Relaxed crystal structures

Li2TiSiO5 (Pnma), relaxed in r2SCAN:
{"group": "Pnma", "cell": {"a": 8.796, "b": 6.422, "c": 6.432}, "sites": [["Li", "8d", 0.241, 0.0156, 0.019], ["Ti", "4c", 0.9514, 0.25, 0.241], ["Si", "4c", 0.0005, 0.25, 0.7484], ["O", "4c", 0.1452, 0.25, 0.2254], ["O", "8d", 0.8908, 0.5446, 0.243], ["O", "4c", 0.898, 0.25, 0.5383], ["O", "4c", 0.886, 0.25, 0.9483]]}

Li2TiSiO5 (Pnma), relaxed in PBE0:
{"group": "Pnma", "cell": {"a": 8.84, "b": 6.41, "c": 6.421}, "sites": [["Li", "8d", 0.2399, 0.0165, 0.0207], ["Ti", "4c", 0.9522, 0.25, 0.2403], ["Si", "4c", 0.0007, 0.25, 0.7481], ["O", "4c", 0.1434, 0.25, 0.2234], ["O", "8d", 0.8916, 0.5441, 0.2427], ["O", "4c", 0.8992, 0.25, 0.5373], ["O", "4c", 0.8867, 0.25, 0.9482]]}
